Relaxed crystal structures

MgTiB4 (Pmmm), relaxed in r2SCAN:
{"group": "Pmmm", "cell": {"a": 3.053, "b": 5.286, "c": 3.327}, "sites": [["Ti", "1a", 0, 0, 0], ["Mg", "1f", 0.5, 0.5, 0], ["B", "2n", 0, 0.3288, 0.5], ["B", "2p", 0.5, 0.1643, 0.5]]}

MgTiB4 (P6/mmm), relaxed in r2SCAN:
{"group": "P6/mmm", "cell": {"a": 3.039, "c": 13.558}, "sites": [["Ti", "2e", 0, 0, 0.1176], ["Mg", "2e", 0, 0, 0.3705], ["B", "2c", "1/3", "2/3", 0], ["B", "4h", "1/3", "2/3", 0.2363], ["B", "2d", "1/3", "2/3", 0.5]]}

MgTi2N3 (Immm), relaxed in r2SCAN:
{"group": "Immm", "cell": {"a": 2.996, "b": 4.224, "c": 9.062}, "sites": [["Mg", "2a", 0, 0, 0], ["Ti", "4i", 0, 0, 0.3355], ["N", "2d", 0.5, 0, 0.5], ["N", "4j", 0.5, 0, 0.173]]}

MgTiB4 (P6/mmm), relaxed in r2SCAN:
{"group": "P6/mmm", "cell": {"a": 3.041, "c": 20.288}, "sites": [["Ti", "1a", 0, 0, 0], ["Ti", "2e", 0, 0, 0.1578], ["Mg", "2e", 0, 0, 0.327], ["Mg", "1b", 0, 0, 0.5], ["B", "4h", "1/3", "2/3", 0.0792], ["B", "4h", "1/3", "2/3", 0.2369], ["B", "4h", "1/3", "2/3", 0.413]]}

Mg2Ti3AlB12 (P6/mmm), relaxed in r2SCAN:
{"group": "P6/mmm", "cell": {"a": 3.03, "c": 19.989}, "sites": [["Ti", "1a", 0, 0, 0], ["Ti", "2e", 0, 0, 0.1607], ["Mg", "2e", 0, 0, 0.3307], ["Al", "1b", 0, 0, 0.5], ["B", "4h", "1/3", "2/3", 0.0805], ["B", "4h", "1/3", "2/3", 0.2412], ["B", "4h", "1/3", "2/3", 0.4213]]}
